Relaxed structures: Fddd TiSi2(010) on P63mc BeO(11-20)

2 cells of TiSi2(010) on 2 of BeO(11-20), with [100] along [1-100]; the film is strained by +2.6% and −2.5% in the plane and −0.1% along its normal. The learned potential PET-MAD placed the film on the substrate, for up to three pairs of terminations. DFT then relaxed up to 6 Å on each side of the interface, with the rest of the substrate held and the rest of the film rigid, and the same atoms of each slab alone.

The interface (48 Be, 48 O, 24 Si and 12 Ti atoms), relaxed in r2SCAN+rVV10:
132
Lattice="0 4.657 0 -8.7324 0 0 0 0 40.96" pbc="T T F"
O -5.976 0.756 6.67
O -1.61 0.756 6.67
O -8.159 3.904 6.671
O -3.793 3.904 6.671
Be -4.474 0.61 6.851
Be -0.107 0.61 6.851
Be -6.658 4.052 6.851
Be -2.291 4.052 6.851
Be -6.546 1.57 7.935
Be -2.18 1.57 7.935
Be -8.73 3.09 7.934
Be -4.364 3.09 7.934
O -8.194 1.551 7.966
O -3.828 1.551 7.966
O -6.012 3.108 7.966
O -1.646 3.108 7.966
O -6.017 0.781 9.324
Be -4.371 0.772 9.339
O -1.651 0.781 9.324
Be -0.004 0.772 9.339
O -8.2 3.877 9.324
Be -6.554 3.886 9.34
O -3.833 3.877 9.324
Be -2.188 3.886 9.34
O -8.2 1.552 10.661
Be -6.55 1.552 10.661
O -3.833 1.552 10.661
Be -2.183 1.552 10.661
O -6.017 3.105 10.661
Be -4.366 3.105 10.661
O -1.65 3.105 10.661
Be 0 3.105 10.661
O -6.017 0.776 12.006
Be -4.366 0.776 12.006
O -1.65 0.776 12.006
Be 0 0.776 12.006
O -8.2 3.881 12.006
Be -6.55 3.881 12.006
O -3.833 3.881 12.006
Be -2.183 3.881 12.006
O -8.2 1.552 13.35
Be -6.55 1.552 13.35
O -3.833 1.552 13.35
Be -2.183 1.552 13.35
O -6.017 3.105 13.35
Be -4.366 3.105 13.35
O -1.65 3.105 13.35
Be 0 3.105 13.35
O -6.017 0.776 14.694
Be -4.366 0.776 14.694
O -1.65 0.776 14.694
Be 0 0.776 14.694
O -8.2 3.881 14.694
Be -6.55 3.881 14.694
O -3.833 3.881 14.694
Be -2.183 3.881 14.694
O -8.2 1.552 16.039
Be -6.55 1.552 16.039
O -3.833 1.552 16.039
Be -2.183 1.552 16.039
O -6.017 3.105 16.039
Be -4.366 3.105 16.039
O -1.65 3.105 16.039
Be 0 3.105 16.039
O -6.011 0.776 17.381
Be -4.366 0.77 17.395
O -1.654 0.775 17.384
Be 0 0.785 17.383
O -8.198 3.892 17.369
Be -6.549 3.882 17.38
O -3.832 3.872 17.393
Be -2.183 3.878 17.379
Be -2.184 1.545 18.729
O -8.198 1.575 18.71
Be -6.547 1.554 18.717
Be -8.727 3.126 18.703
O -6.013 3.104 18.712
Be -4.377 3.082 18.722
O -1.653 3.1 18.715
O -3.833 1.527 18.765
O -8.191 3.949 20.033
Be -4.365 0.719 20.143
Be -8.727 0.825 20.099
O -5.999 0.764 20.071
O -1.65 0.75 20.073
O -3.834 3.832 20.118
Be -6.544 3.886 20.096
Be -2.199 3.865 20.061
Be -0.06 3.113 21.24
Be -6.625 1.629 21.293
O -8.177 1.713 21.336
Be -4.456 2.901 21.278
O -1.655 3.034 21.328
O -5.976 3.055 21.344
Be -2.176 1.523 21.389
O -3.769 1.489 21.514
Si -1.282 4.072 22.974
Si -6.255 0.701 23.359
Ti -3.394 0.609 23.585
Ti -7.671 2.888 23.587
Si -1.161 1.704 24.376
Si -5.332 3.825 24.653
Si -3.23 2.856 24.805
Si -7.841 0.606 25.054
Ti -1.161 4.014 25.74
Ti -5.506 1.652 25.755
Si -3.319 0.527 26.436
Si -7.703 2.868 26.449
Si -1.143 1.69 27.003
Si -5.506 4.008 27.095
Ti -7.682 0.528 27.741
Ti -3.312 2.856 27.743
Si -5.501 1.688 28.514
Si -1.134 4.017 28.514
Si -3.319 0.524 29.114
Si -7.685 2.853 29.114
Ti -1.138 1.691 29.833
Ti -5.505 4.02 29.833
Si -7.688 0.528 30.536
Si -3.322 2.856 30.536
Si -5.507 1.683 31.112
Si -1.14 4.011 31.112
Ti -3.311 0.521 31.864
Ti -7.677 2.85 31.864
Si -1.144 1.714 32.642
Si -5.51 4.042 32.642
Si -7.656 0.437 33.013
Si -3.29 2.766 33.013
Ti -5.563 1.732 33.886
Ti -1.196 4.06 33.886
Si -8.237 2.159 34.474
Si -3.871 4.487 34.474

The strained slab of Fddd TiSi2(010) alone (24 Si and 12 Ti atoms), relaxed in r2SCAN+rVV10:
36
Lattice="0 4.657 0 -8.7324 0 0 0 0 25.6" pbc="T T F"
Si -6.377 0.674 7.097
Si -1.331 3.822 7.127
Ti -3.386 0.491 7.711
Ti -7.73 2.866 7.696
Si -1.171 1.6 8.367
Si -5.423 3.852 8.588
Si -3.271 2.803 8.864
Si -7.824 0.547 9.014
Ti -5.539 1.62 9.684
Ti -1.161 3.974 9.774
Si -3.349 0.478 10.445
Si -7.717 2.804 10.475
Si -1.16 1.636 11.034
Si -5.528 3.958 11.072
Ti -7.7 0.474 11.749
Ti -3.335 2.809 11.732
Si -5.523 1.64 12.51
Si -1.157 3.969 12.51
Si -3.342 0.476 13.11
Si -7.708 2.804 13.11
Ti -1.161 1.643 13.829
Ti -5.527 3.971 13.829
Si -7.711 0.48 14.532
Si -3.345 2.808 14.532
Si -5.529 1.635 15.108
Si -1.163 3.963 15.108
Ti -3.334 0.473 15.859
Ti -7.7 2.801 15.859
Si -1.167 1.665 16.638
Si -5.533 3.994 16.638
Si -7.679 0.389 17.009
Si -3.312 2.718 17.009
Ti -5.586 1.683 17.882
Ti -1.219 4.012 17.882
Si -8.26 2.11 18.469
Si -3.894 4.439 18.469
